Relaxed structures: P63/mmc SrCuAs(10-10) on C2/m Ga2O3(100)

2 cells of SrCuAs(10-10) on 4 of Ga2O3(100), with [0001] along [021]; the film is strained by +1.2% and −3.4% in the plane and +0.7% along its normal. The learned potential PET-MAD placed the film on the substrate, for up to three pairs of terminations. DFT then relaxed up to 6 Å on each side of the interface, with the rest of the substrate held and the rest of the film rigid, and the same atoms of each slab alone.

The interface (24 As, 24 Cu, 64 Ga, 96 O and 24 Sr atoms), relaxed in r2SCAN+rVV10:
232
Lattice="6.0793 5.807 0 -6.0793 5.807 0 0 0 60.48" pbc="T T F"
O -4.56 4.522 6.969
O -1.52 4.522 6.969
O 1.52 4.522 6.969
O 4.559 4.522 6.969
O -4.562 7.026 6.95
O -1.522 7.026 6.95
O 1.518 7.026 6.95
O 4.557 7.026 6.95
Ga -3.042 5.777 7.227
Ga -0.002 5.777 7.227
Ga 3.038 5.777 7.227
Ga -0.002 11.584 7.227
Ga -1.52 2.866 7.828
Ga 1.519 2.866 7.828
Ga -1.52 8.673 7.828
Ga 1.519 8.673 7.828
O 0 2.854 8.89
O -3.04 8.661 8.89
O 0 8.661 8.89
O 3.039 8.661 8.89
O -3.04 5.8 9.118
O 0 5.8 9.118
O 3.04 5.8 9.118
O 0 11.607 9.118
Ga -4.559 5.769 10.133
Ga -1.52 5.769 10.133
Ga 1.52 5.769 10.133
Ga 4.559 5.769 10.133
Ga -3.042 2.958 10.839
Ga -0.002 2.958 10.839
Ga 3.038 2.958 10.839
Ga -0.002 8.765 10.839
O -1.521 1.573 11.043
O 1.519 1.573 11.043
O -1.522 4.153 10.974
O 1.518 4.153 10.974
O -1.521 7.38 11.043
O 1.519 7.38 11.043
O -1.522 9.96 10.974
O 1.518 9.96 10.974
O 0 2.749 12.862
O -3.04 8.556 12.862
O 0 8.556 12.862
O 3.04 8.556 12.862
O 0 0.141 12.95
O -3.04 5.948 12.95
O 0 5.948 12.95
O 3.04 5.948 12.95
Ga -4.559 7.16 13.03
Ga -1.52 7.16 13.03
Ga 1.52 7.16 13.03
Ga 4.559 7.16 13.03
Ga -3.04 4.341 13.838
Ga 0 4.341 13.838
Ga 3.04 4.341 13.838
Ga 0 10.148 13.838
O -1.52 4.299 14.877
O 1.52 4.299 14.877
O -1.52 10.106 14.877
O 1.52 10.106 14.877
O -1.52 1.485 14.96
O 1.52 1.485 14.96
O -1.52 7.292 14.96
O 1.52 7.292 14.96
Ga 0 1.442 15.999
Ga -3.04 7.249 15.999
Ga 0 7.249 15.999
Ga 3.04 7.249 15.999
Ga -4.559 4.431 16.807
Ga -1.52 4.431 16.807
Ga 1.52 4.431 16.807
Ga 4.559 4.431 16.807
O -3.04 5.643 16.887
O 0 5.643 16.887
O 3.04 5.643 16.887
O 0 11.45 16.887
O -3.04 3.035 16.975
O 0 3.035 16.975
O 3.04 3.035 16.975
O 0 8.842 16.975
O -1.52 4.206 18.803
O 1.52 4.206 18.803
O -1.52 10.013 18.803
O 1.52 10.013 18.803
O -1.52 1.599 18.892
O 1.52 1.599 18.892
O -1.52 7.405 18.892
O 1.52 7.405 18.892
Ga 0 2.811 18.971
Ga -3.04 8.618 18.971
Ga 0 8.618 18.971
Ga 3.04 8.618 18.971
Ga -4.559 5.799 19.779
Ga -1.52 5.799 19.779
Ga 1.52 5.799 19.779
Ga 4.559 5.799 19.779
O -3.04 5.756 20.818
O 0 5.756 20.818
O 3.04 5.756 20.818
O 0 11.563 20.818
O -3.04 2.943 20.902
O 0 2.943 20.902
O 3.04 2.943 20.902
O 0 8.749 20.902
Ga -1.52 2.9 21.941
Ga 1.52 2.9 21.941
Ga -1.52 8.707 21.941
Ga 1.52 8.707 21.941
Ga 0 0.081 22.748
Ga -3.04 5.888 22.748
Ga 0 5.888 22.748
Ga 3.04 5.888 22.748
O -4.559 7.1 22.828
O -1.52 7.1 22.828
O 1.52 7.1 22.828
O 4.559 7.1 22.828
O -4.559 4.492 22.916
O -1.52 4.492 22.916
O 1.52 4.492 22.916
O 4.559 4.492 22.916
O -3.034 5.675 24.75
O -0.008 5.675 24.747
O 3.041 5.658 24.732
O 0.001 11.463 24.732
O -3.041 3.086 24.795
O -0.003 3.088 24.801
O 3.048 3.067 24.831
O -0.004 8.877 24.836
Ga -1.524 4.291 24.921
Ga 1.523 4.272 24.911
Ga -1.518 10.076 24.926
Ga 1.518 10.083 24.928
Ga 0.001 1.467 25.628
Ga 3.039 7.277 25.629
Ga -3.013 7.27 25.712
Ga -0.021 7.269 25.708
O -4.575 7.237 26.668
O 1.537 7.245 26.672
O 4.56 7.247 26.651
O 1.519 4.386 26.845
O -1.515 7.232 26.772
O -4.556 4.383 26.873
O -1.531 4.372 26.871
O 4.561 4.398 26.875
Ga 0.004 4.317 27.888
Ga -3.043 4.382 27.939
Ga 3.028 4.422 27.905
Ga 0.002 10.167 27.928
Ga -1.518 1.458 28.539
Ga 1.484 1.432 28.551
Ga 1.557 7.31 28.555
Ga -1.508 7.248 28.735
O -3.098 8.564 28.747
O -0.02 2.692 28.788
O -3.087 6.011 28.833
O 0.046 5.957 28.797
O 3.054 6.046 28.806
O 0.047 8.522 28.792
O 3.065 8.555 28.847
O -0.018 0.178 28.859
Cu 0.391 5.593 30.794
Cu -2.708 8.489 30.769
As 1.863 4.142 31.818
As -1.17 7.062 31.775
Sr -1.182 4.124 32.942
Sr -1.193 10.01 32.942
Sr -4.222 7.035 32.981
Sr 1.849 7.088 32.974
As -1.193 1.261 34.174
As -4.233 4.162 34.174
Cu 1.842 4.166 34.222
Cu -1.203 7.078 34.225
Cu -2.712 2.716 35.419
Cu -5.756 5.615 35.419
As 0.316 5.62 35.41
As -2.717 8.526 35.421
Sr 0.316 2.711 36.642
Sr -2.724 5.613 36.642
Sr 3.369 5.625 36.641
Sr 0.33 8.53 36.642
As -2.718 2.717 37.873
As -5.758 5.62 37.873
Cu 0.322 5.62 37.873
Cu -2.718 8.524 37.873
Cu -1.198 1.265 39.106
Cu -4.238 4.168 39.106
As 1.842 4.168 39.106
As -1.198 7.072 39.106
Sr -1.198 4.168 40.338
Sr -4.238 7.072 40.338
Sr 1.842 7.072 40.338
Sr -1.198 9.976 40.338
As -1.198 1.265 41.571
As -4.238 4.168 41.571
Cu 1.842 4.168 41.571
Cu -1.198 7.072 41.571
Cu -2.718 2.717 42.804
Cu -5.758 5.62 42.804
As 0.322 5.62 42.804
As -2.718 8.524 42.804
Sr 0.322 2.717 44.036
Sr -2.718 5.62 44.036
Sr 3.361 5.62 44.036
Sr 0.322 8.524 44.036
As -2.718 2.717 45.269
As -5.758 5.62 45.269
Cu 0.322 5.62 45.269
Cu -2.718 8.524 45.269
Cu -1.198 1.265 46.502
Cu -4.238 4.168 46.502
As 1.842 4.168 46.502
As -1.198 7.072 46.502
Sr -1.198 4.168 47.734
Sr -4.238 7.072 47.734
Sr 1.842 7.072 47.734
Sr -1.198 9.976 47.734
As -1.201 1.265 48.974
As -4.24 4.168 48.974
Cu 1.841 4.169 48.953
Cu -1.198 7.072 48.953
Cu -2.721 2.717 50.195
Cu -5.761 5.62 50.195
As 0.323 5.619 50.221
As -2.717 8.522 50.221
Sr 0.33 2.746 51.376
Sr -2.71 5.649 51.376
Sr 3.352 5.59 51.376
Sr 0.313 8.494 51.376
As -2.724 2.716 52.647
As -5.763 5.62 52.647
Cu -1.205 1.263 53.51
Cu -4.245 4.167 53.51

The strained slab of P63/mmc SrCuAs(10-10) alone (24 As, 24 Cu and 24 Sr atoms), relaxed in r2SCAN+rVV10:
72
Lattice="6.0793 5.807 0 -6.0793 5.807 0 0 0 35.84" pbc="T T F"
Cu 0.325 5.619 6.607
Cu -2.714 8.523 6.607
As 1.845 4.167 7.455
As -1.194 7.071 7.455
Sr -1.194 4.141 8.718
Sr -4.233 7.044 8.718
Sr 1.847 7.096 8.718
Sr -1.193 10 8.718
As -1.193 1.263 9.903
As -4.233 4.167 9.903
Cu 1.847 4.167 9.904
Cu -1.193 7.071 9.904
As 0.327 5.619 11.134
As -2.713 8.522 11.134
Cu -2.712 2.715 11.153
Cu -5.752 5.619 11.153
Sr 0.324 2.714 12.37
Sr -2.715 5.617 12.37
Sr 3.37 5.62 12.37
Sr 0.331 8.523 12.37
As -2.712 2.715 13.597
As -5.751 5.619 13.597
Cu 0.328 5.619 13.597
Cu -2.712 8.522 13.597
Cu -1.192 1.263 14.829
Cu -4.231 4.167 14.829
As 1.848 4.167 14.829
As -1.192 7.07 14.829
Sr -1.192 4.167 16.062
Sr -4.231 7.07 16.062
Sr 1.848 7.07 16.062
Sr -1.192 9.974 16.062
As -1.192 1.263 17.295
As -4.231 4.167 17.295
Cu 1.848 4.167 17.295
Cu -1.192 7.07 17.295
Cu -2.712 2.715 18.527
Cu -5.751 5.619 18.527
As 0.328 5.619 18.527
As -2.712 8.522 18.527
Sr 0.328 2.715 19.76
Sr -2.712 5.619 19.76
Sr 3.368 5.619 19.76
Sr 0.328 8.522 19.76
As -2.712 2.715 20.993
As -5.751 5.619 20.993
Cu 0.328 5.619 20.993
Cu -2.712 8.522 20.993
Cu -1.192 1.263 22.225
Cu -4.231 4.167 22.225
As 1.848 4.167 22.225
As -1.192 7.07 22.225
Sr -1.192 4.167 23.458
Sr -4.231 7.07 23.458
Sr 1.848 7.07 23.458
Sr -1.192 9.974 23.458
As -1.194 1.263 24.698
As -4.234 4.167 24.698
Cu 1.848 4.167 24.677
Cu -1.192 7.071 24.677
Cu -2.715 2.715 25.919
Cu -5.754 5.619 25.919
As 0.329 5.617 25.945
As -2.711 8.521 25.945
Sr 0.337 2.744 27.1
Sr -2.703 5.648 27.1
Sr 3.359 5.588 27.1
Sr 0.319 8.492 27.1
As -2.717 2.715 28.371
As -5.757 5.618 28.371
Cu -1.199 1.262 29.233
Cu -4.239 4.165 29.233
